Relaxed structures: Fm-3m CeO2(111) on F-43m AlP(111)A

4 cells of CeO2(111) on 4 of AlP(111)A, with [1-10] along [10-1]; the film is strained by +0.8% and +0.8% in the plane and −0.6% along its normal. The learned potential PET-MAD placed the film on the substrate, for up to three pairs of terminations. DFT then relaxed up to 6 Å on each side of the interface, with the rest of the substrate held and the rest of the film rigid, and the same atoms of each slab alone.

The interface (28 Al, 24 Ce, 48 O and 28 P atoms), relaxed in r2SCAN+rVV10:
128
Lattice="7.7267 0 0 3.8633 6.6915 0 0 0 53.76" pbc="T T F"
Al 1.931 1.122 7.255
P 9.656 5.578 7.983
P 7.817 2.179 8.149
P 5.795 5.691 8.15
P 3.769 2.178 8.153
Al 5.792 3.353 8.672
Al 9.657 3.514 9.028
Al 7.87 6.611 9.029
Al 11.445 6.611 9.027
P 5.795 3.346 11.141
P 9.659 3.352 11.367
P 7.732 6.688 11.368
P 11.585 6.688 11.367
Al 1.932 1.115 12.091
Al 5.795 1.115 12.091
Al 3.863 4.461 12.091
Al 7.727 4.461 12.091
P 1.932 1.115 14.457
P 5.795 1.115 14.457
P 3.863 4.461 14.457
P 7.727 4.461 14.457
Al 3.863 2.231 15.245
Al 7.727 2.231 15.245
Al 5.795 5.576 15.245
Al 9.658 5.576 15.245
P 3.863 2.231 17.611
P 7.727 2.231 17.611
P 5.795 5.576 17.611
P 9.658 5.576 17.611
Al 0 0 18.4
Al 3.863 0 18.4
Al 1.932 3.346 18.4
Al 5.795 3.346 18.4
P 0 0 20.766
P 3.863 0 20.766
P 1.932 3.346 20.766
P 5.795 3.346 20.766
Al 1.932 1.115 21.554
Al 5.795 1.115 21.554
Al 3.863 4.461 21.554
Al 7.727 4.461 21.554
P 1.923 1.107 23.914
P 5.807 1.107 23.915
P 3.865 4.471 23.915
P 7.729 4.459 23.939
Al 3.865 2.228 24.636
Al 7.728 2.22 24.747
Al 5.79 5.578 24.748
Al 9.667 5.578 24.75
P 3.867 2.225 27
P 7.732 2.075 27.099
P 5.668 5.648 27.1
P 9.792 5.646 27.102
Al 5.851 3.371 27.63
Al 9.608 3.372 27.63
Al 7.731 6.624 27.63
O 3.867 0.002 29.418
O 1.942 3.336 29.418
O 5.793 3.337 29.417
O 3.869 6.686 29.785
Ce 7.731 2.174 30.311
Ce 5.755 5.596 30.311
Ce 9.707 5.596 30.309
Ce 3.868 2.225 30.352
O 7.731 4.455 31.037
O 2.001 1.147 31.057
O 5.736 1.147 31.056
O 3.868 4.381 31.057
O 3.868 2.224 32.637
O 7.732 2.204 32.579
O 5.782 5.581 32.579
O 9.681 5.581 32.578
Ce 1.938 1.11 33.413
Ce 5.799 1.11 33.413
Ce 3.868 4.454 33.413
Ce 7.732 4.455 33.382
O 5.811 3.346 34.155
O 9.652 3.346 34.155
O 3.868 6.685 34.171
O 7.732 6.673 34.155
O 1.937 1.109 35.73
O 5.8 1.109 35.73
O 3.868 4.455 35.73
O 7.732 4.455 35.73
Ce 1.937 3.34 36.505
Ce 5.8 3.34 36.505
Ce 3.868 6.686 36.505
Ce 7.732 6.686 36.505
O 3.868 2.224 37.28
O 7.732 2.224 37.28
O 5.8 5.57 37.28
O 9.663 5.57 37.28
O 1.937 3.34 38.84
O 5.8 3.34 38.84
O 3.868 6.686 38.84
O 7.732 6.686 38.84
Ce 3.868 2.225 39.615
Ce 7.732 2.225 39.615
Ce 5.8 5.57 39.615
Ce 9.663 5.57 39.615
O 1.937 1.109 40.391
O 5.8 1.109 40.391
O 3.868 4.455 40.391
O 7.732 4.455 40.391
O 3.869 2.224 41.945
O 7.732 2.224 41.945
O 5.8 5.57 41.945
O 9.664 5.57 41.945
Ce 1.934 1.112 42.71
Ce 5.798 1.112 42.71
Ce 3.866 4.457 42.71
Ce 7.729 4.457 42.71
O 1.938 3.341 43.495
O 5.802 3.341 43.495
O 3.87 6.686 43.495
O 7.733 6.686 43.495
O 1.938 1.11 45.001
O 5.801 1.11 45.001
O 3.87 4.456 45.001
O 7.733 4.456 45.001
Ce 1.938 3.339 45.793
Ce 5.801 3.339 45.793
Ce 3.87 6.685 45.793
Ce 7.733 6.685 45.793
O 3.872 2.226 46.528
O 7.735 2.226 46.528
O 5.804 5.571 46.528
O 9.667 5.571 46.528

The strained slab of Fm-3m CeO2(111) alone (24 Ce and 48 O atoms), relaxed in r2SCAN+rVV10:
72
Lattice="7.7267 0 0 3.8633 6.6915 0 0 0 30.24" pbc="T T F"
O 1.939 3.338 6.635
O 5.802 3.338 6.635
O 3.871 6.684 6.635
O 7.734 6.684 6.635
Ce 3.871 2.223 7.377
Ce 7.734 2.223 7.377
Ce 5.802 5.569 7.377
Ce 9.666 5.569 7.377
O 1.939 1.108 8.161
O 5.802 1.108 8.161
O 3.871 4.454 8.161
O 7.734 4.454 8.161
O 3.871 2.224 9.671
O 7.734 2.224 9.671
O 5.802 5.569 9.671
O 9.666 5.569 9.671
Ce 1.939 1.108 10.458
Ce 5.802 1.108 10.458
Ce 3.87 4.454 10.458
Ce 7.734 4.454 10.458
O 1.939 3.339 11.234
O 5.802 3.339 11.234
O 3.871 6.685 11.234
O 7.734 6.685 11.234
O 1.939 1.109 12.79
O 5.802 1.109 12.79
O 3.87 4.455 12.79
O 7.734 4.455 12.79
Ce 1.939 3.34 13.566
Ce 5.802 3.34 13.566
Ce 3.87 6.685 13.566
Ce 7.734 6.685 13.566
O 3.87 2.224 14.341
O 7.734 2.224 14.341
O 5.802 5.57 14.341
O 9.665 5.57 14.341
O 1.939 3.339 15.901
O 5.802 3.339 15.901
O 3.87 6.685 15.901
O 7.734 6.685 15.901
Ce 3.87 2.224 16.676
Ce 7.734 2.224 16.676
Ce 5.802 5.57 16.676
Ce 9.665 5.57 16.676
O 1.939 1.109 17.451
O 5.802 1.109 17.451
O 3.87 4.455 17.451
O 7.734 4.455 17.451
O 3.871 2.224 19.006
O 7.734 2.224 19.006
O 5.802 5.57 19.006
O 9.666 5.57 19.006
Ce 1.937 1.111 19.77
Ce 5.8 1.111 19.77
Ce 3.868 4.457 19.77
Ce 7.732 4.457 19.77
O 1.941 3.34 20.555
O 5.804 3.34 20.555
O 3.872 6.686 20.555
O 7.736 6.686 20.555
O 1.94 1.11 22.062
O 5.803 1.11 22.062
O 3.872 4.455 22.062
O 7.735 4.455 22.062
Ce 1.94 3.338 22.854
Ce 5.804 3.338 22.854
Ce 3.872 6.684 22.854
Ce 7.735 6.684 22.854
O 3.874 2.225 23.588
O 7.737 2.225 23.588
O 5.806 5.571 23.588
O 9.669 5.571 23.588

The interface (28 Al, 24 Ce, 48 O and 28 P atoms), relaxed in r2SCAN+rVV10:
128
Lattice="7.7267 0 0 3.8633 6.6915 0 0 0 53.76" pbc="T T F"
P 3.901 2.259 7.232
P 7.685 2.257 7.231
P 5.793 5.533 7.23
Al 0.399 0.234 8.224
Al 3.464 0.234 8.225
Al 1.93 2.893 8.224
Al 5.794 3.351 8.191
P 9.658 3.374 10.542
P 7.748 6.683 10.544
P 11.57 6.683 10.541
P 5.795 3.35 10.569
Al 1.931 1.119 11.337
Al 5.796 1.139 11.33
Al 3.88 4.456 11.331
Al 7.71 4.455 11.331
P 1.932 1.115 13.704
P 5.795 1.115 13.704
P 3.863 4.461 13.704
P 7.727 4.461 13.704
Al 3.863 2.231 14.492
Al 7.727 2.231 14.492
Al 5.795 5.576 14.492
Al 9.658 5.576 14.492
P 3.863 2.231 16.858
P 7.727 2.231 16.858
P 5.795 5.576 16.858
P 9.658 5.576 16.858
Al 0 0 17.647
Al 3.863 0 17.647
Al 1.932 3.346 17.647
Al 5.795 3.346 17.647
P 0 0 20.012
P 3.863 0 20.012
P 1.932 3.346 20.012
P 5.795 3.346 20.012
Al 1.932 1.115 20.801
Al 5.795 1.115 20.801
Al 3.863 4.461 20.801
Al 7.727 4.461 20.801
P 7.742 4.45 23.106
P 1.938 1.124 23.189
P 5.795 1.114 23.199
P 3.858 4.448 23.189
Al 5.833 5.552 23.881
Al 3.87 2.225 24.038
Al 7.727 2.267 23.957
Al 9.625 5.554 23.956
P 5.96 5.477 26.209
P 7.735 2.325 26.32
P 9.578 5.516 26.319
P 3.874 2.22 26.447
Al 7.718 0.001 26.5
Al 3.869 0.008 27.307
Al 1.97 3.319 27.303
Al 5.786 3.33 27.308
P 4.768 6.162 28.447
O 5.896 3.186 29.077
O 1.962 3.323 29.079
O 7.91 6.674 29.076
O 7.697 0.009 29.781
Ce 7.761 4.434 30.338
Ce 1.986 1.112 30.392
Ce 5.808 1.101 30.355
Ce 3.887 4.404 30.392
O 3.902 2.201 30.998
O 7.791 2.304 31.025
O 9.62 5.472 31.026
O 5.908 5.504 31.062
O 1.978 1.092 32.6
O 5.835 1.085 32.572
O 3.9 4.421 32.6
O 7.765 4.431 32.651
Ce 3.908 2.197 33.483
Ce 7.766 2.212 33.457
Ce 5.846 5.539 33.459
Ce 9.687 5.539 33.456
O 1.982 3.309 34.197
O 5.826 3.305 34.196
O 3.902 6.661 34.181
O 7.771 6.673 34.196
O 3.904 2.199 35.778
O 7.768 2.199 35.778
O 5.836 5.545 35.778
O 9.699 5.545 35.778
Ce 1.973 3.314 36.553
Ce 5.836 3.314 36.553
Ce 3.904 6.66 36.553
Ce 7.768 6.66 36.553
O 1.973 1.083 37.329
O 5.836 1.083 37.329
O 3.904 4.429 37.329
O 7.768 4.429 37.329
O 1.973 3.314 38.888
O 5.836 3.314 38.888
O 3.904 6.66 38.888
O 7.768 6.66 38.888
Ce 1.973 1.083 39.664
Ce 5.836 1.083 39.664
Ce 3.904 4.429 39.664
Ce 7.768 4.429 39.664
O 3.904 2.199 40.439
O 7.768 2.199 40.439
O 5.836 5.545 40.439
O 9.699 5.545 40.439
O 1.973 1.084 41.993
O 5.836 1.084 41.993
O 3.905 4.429 41.993
O 7.768 4.429 41.993
Ce 3.902 2.196 42.758
Ce 7.765 2.196 42.758
Ce 5.834 5.542 42.758
Ce 9.697 5.542 42.758
O 1.974 3.313 43.543
O 5.838 3.313 43.543
O 3.906 6.659 43.543
O 7.769 6.659 43.543
O 3.906 2.198 45.049
O 7.769 2.198 45.049
O 5.837 5.544 45.049
O 9.701 5.544 45.049
Ce 1.974 3.315 45.841
Ce 5.837 3.315 45.841
Ce 3.906 6.661 45.841
Ce 7.769 6.661 45.841
O 1.976 1.082 46.576
O 5.84 1.082 46.576
O 3.908 4.428 46.576
O 7.771 4.428 46.576
